Relaxed crystal structures

KYO2 (R-3m), relaxed in r2SCAN+U:
{"group": "R-3m", "cell": {"a": 3.456, "c": 18.582}, "sites": [["K", "3a", 0, 0, 0], ["Y", "3b", 0, 0, 0.5], ["O", "6c", 0, 0, 0.2287]]}

Li2VO2 (P-3m1), relaxed in r2SCAN+U:
{"group": "P-3m1", "cell": {"a": 3.111, "c": 5.21}, "sites": [["V", "1a", 0, 0, 0], ["O", "2d", "1/3", "2/3", 0.2435], ["Li", "2d", "1/3", "2/3", 0.6329]]}

YbMg8V3O12 (P-3m1), relaxed in r2SCAN+U:
{"group": "P-3m1", "cell": {"a": 3.021, "c": 29.88}, "sites": [["Yb", "1a", 0, 0, 0], ["O", "2d", "1/3", "2/3", 0.0505], ["V", "2d", "1/3", "2/3", 0.9086], ["O", "2c", 0, 0, 0.1351], ["Mg", "2d", "1/3", "2/3", 0.1746], ["O", "2d", "1/3", "2/3", 0.785], ["Mg", "2c", 0, 0, 0.2554], ["O", "2d", "1/3", "2/3", 0.2958], ["Mg", "2d", "1/3", "2/3", 0.6638], ["O", "2c", 0, 0, 0.3766], ["Mg", "2d", "1/3", "2/3", 0.417], ["O", "2d", "1/3", "2/3", 0.5435], ["V", "1b", 0, 0, 0.5]]}

Mg12HfV4O18 (P2/m), relaxed in r2SCAN+U:
{"group": "P2/m", "cell": {"a": 5.155, "b": 3.008, "c": 22.141, "beta": 90.74}, "sites": [["Hf", "1a", 0, 0, 0], ["O", "2m", 0.3012, 0, 0.0615], ["O", "2n", 0.8283, 0.5, 0.0545], ["V", "2m", 0.6431, 0, 0.1108], ["V", "2n", 0.1506, 0.5, 0.1159], ["O", "2m", 0.9812, 0, 0.1736], ["O", "2n", 0.488, 0.5, 0.1722], ["Mg", "2m", 0.3209, 0, 0.2266], ["Mg", "2n", 0.8203, 0.5, 0.2262], ["O", "2m", 0.6558, 0, 0.2812], ["O", "2n", 0.1571, 0.5, 0.2811], ["Mg", "2m", 0.9922, 0, 0.3358], ["Mg", "2n", 0.4924, 0.5, 0.3359], ["O", "2m", 0.3281, 0, 0.3906], ["O", "2n", 0.8283, 0.5, 0.3905], ["Mg", "2m", 0.6641, 0, 0.4453], ["Mg", "2n", 0.1641, 0.5, 0.4453], ["O", "1c", 0, 0, 0.5], ["O", "1h", 0.5, 0.5, 0.5]]}

Mg6HfV2O10 (P21/m), relaxed in r2SCANh:
{"group": "P2_1/m", "cell": {"a": 5.13, "b": 3.028, "c": 24.706, "beta": 93.91}, "sites": [["Hf", "2e", 0.1414, 0.25, 0.0533], ["O", "2e", 0.2138, 0.75, 0.003], ["O", "2e", 0.4504, 0.25, 0.1074], ["O", "2e", 0.972, 0.75, 0.1025], ["V", "2e", 0.8038, 0.25, 0.1524], ["V", "2e", 0.3116, 0.75, 0.1566], ["O", "2e", 0.1575, 0.25, 0.2079], ["O", "2e", 0.6625, 0.75, 0.207], ["Mg", "2e", 0.5092, 0.25, 0.2555], ["Mg", "2e", 1.0081, 0.75, 0.2551], ["O", "2e", 0.8563, 0.25, 0.3043], ["O", "2e", 0.3573, 0.75, 0.3042], ["Mg", "2e", 0.205, 0.25, 0.3531], ["Mg", "2e", 0.7052, 0.75, 0.3533], ["O", "2e", 0.5533, 0.25, 0.4022], ["O", "2e", 0.0535, 0.75, 0.4021], ["Mg", "2e", 0.9017, 0.25, 0.4511], ["Mg", "2e", 0.4017, 0.75, 0.4511], ["O", "2e", 0.25, 0.25, 0.5]]}

Mg12HfV4O18 (P2/m), relaxed in r2SCANh:
{"group": "P2/m", "cell": {"a": 5.135, "b": 2.997, "c": 22.074, "beta": 90.74}, "sites": [["Hf", "1a", 0, 0, 0], ["O", "2m", 0.3017, 0, 0.0615], ["O", "2n", 0.8282, 0.5, 0.0547], ["V", "2m", 0.6434, 0, 0.1108], ["V", "2n", 0.1507, 0.5, 0.1158], ["O", "2m", 0.9814, 0, 0.1734], ["O", "2n", 0.4879, 0.5, 0.1721], ["Mg", "2m", 0.321, 0, 0.2265], ["Mg", "2n", 0.8203, 0.5, 0.2261], ["O", "2m", 0.6558, 0, 0.2811], ["O", "2n", 0.1571, 0.5, 0.281], ["Mg", "2m", 0.9923, 0, 0.3357], ["Mg", "2n", 0.4924, 0.5, 0.3358], ["O", "2m", 0.3282, 0, 0.3905], ["O", "2n", 0.8283, 0.5, 0.3905], ["Mg", "2m", 0.6641, 0, 0.4453], ["Mg", "2n", 0.1641, 0.5, 0.4452], ["O", "1c", 0, 0, 0.5], ["O", "1h", 0.5, 0.5, 0.5]]}

Mg9HfV3O14 (Pm), relaxed in r2SCAN+U:
{"group": "Pm", "cell": {"a": 5.155, "b": 3.019, "c": 34.753, "beta": 95.66}, "sites": [["Hf", "1a", 0.1509, 0, 0.0381], ["Hf", "1b", 0.8503, 0.5, 0.962], ["O", "1b", 0.2151, 0.5, 0.002], ["O", "1a", 0.7861, 0, 0.9981], ["O", "1a", 0.4662, 0, 0.0767], ["O", "1b", 0.535, 0.5, 0.9234], ["O", "1b", 0.9877, 0.5, 0.0732], ["O", "1a", 0.0135, 0, 0.9269], ["V", "1a", 0.8257, 0, 0.1091], ["V", "1b", 0.1755, 0.5, 0.891], ["V", "1b", 0.334, 0.5, 0.1122], ["V", "1a", 0.6673, 0, 0.8879], ["O", "1a", 0.1871, 0, 0.149], ["O", "1b", 0.8141, 0.5, 0.8511], ["O", "1b", 0.692, 0.5, 0.1484], ["O", "1a", 0.3092, 0, 0.8517], ["Mg", "1a", 0.546, 0, 0.1831], ["Mg", "1b", 0.0447, 0.5, 0.1828], ["O", "1a", 0.9007, 0, 0.218], ["O", "1b", 0.4017, 0.5, 0.2179], ["Mg", "1a", 0.257, 0, 0.2529], ["Mg", "1b", 0.7572, 0.5, 0.253], ["O", "1a", 0.6129, 0, 0.288], ["O", "1b", 0.1131, 0.5, 0.2879], ["Mg", "1a", 0.9689, 0, 0.3229], ["Mg", "1b", 0.4688, 0.5, 0.3229], ["O", "1a", 0.3248, 0, 0.3579], ["O", "1b", 0.8248, 0.5, 0.3579], ["Mg", "1a", 0.6806, 0, 0.393], ["Mg", "1b", 0.1806, 0.5, 0.393], ["O", "1a", 0.0365, 0, 0.4272], ["O", "1b", 0.5365, 0.5, 0.4272], ["V", "1a", 0.3948, 0, 0.465], ["V", "1b", 0.8947, 0.5, 0.465], ["O", "1a", 0.753, 0, 0.5029], ["O", "1b", 0.253, 0.5, 0.5029], ["Mg", "1a", 0.1089, 0, 0.5371], ["Mg", "1b", 0.6089, 0.5, 0.5371], ["O", "1a", 0.4647, 0, 0.5721], ["O", "1b", 0.9647, 0.5, 0.5721], ["Mg", "1a", 0.8206, 0, 0.6071], ["Mg", "1b", 0.3206, 0.5, 0.6071], ["O", "1a", 0.1765, 0, 0.6421], ["O", "1b", 0.6765, 0.5, 0.6421], ["Mg", "1a", 0.5324, 0, 0.6771], ["Mg", "1b", 0.0323, 0.5, 0.6771], ["O", "1a", 0.8882, 0, 0.7122], ["O", "1b", 0.3883, 0.5, 0.7121], ["Mg", "1a", 0.244, 0, 0.7471], ["Mg", "1b", 0.7442, 0.5, 0.7472], ["O", "1a", 0.5995, 0, 0.7822], ["O", "1b", 0.1005, 0.5, 0.7821], ["Mg", "1a", 0.9565, 0, 0.8173], ["Mg", "1b", 0.4552, 0.5, 0.817]]}
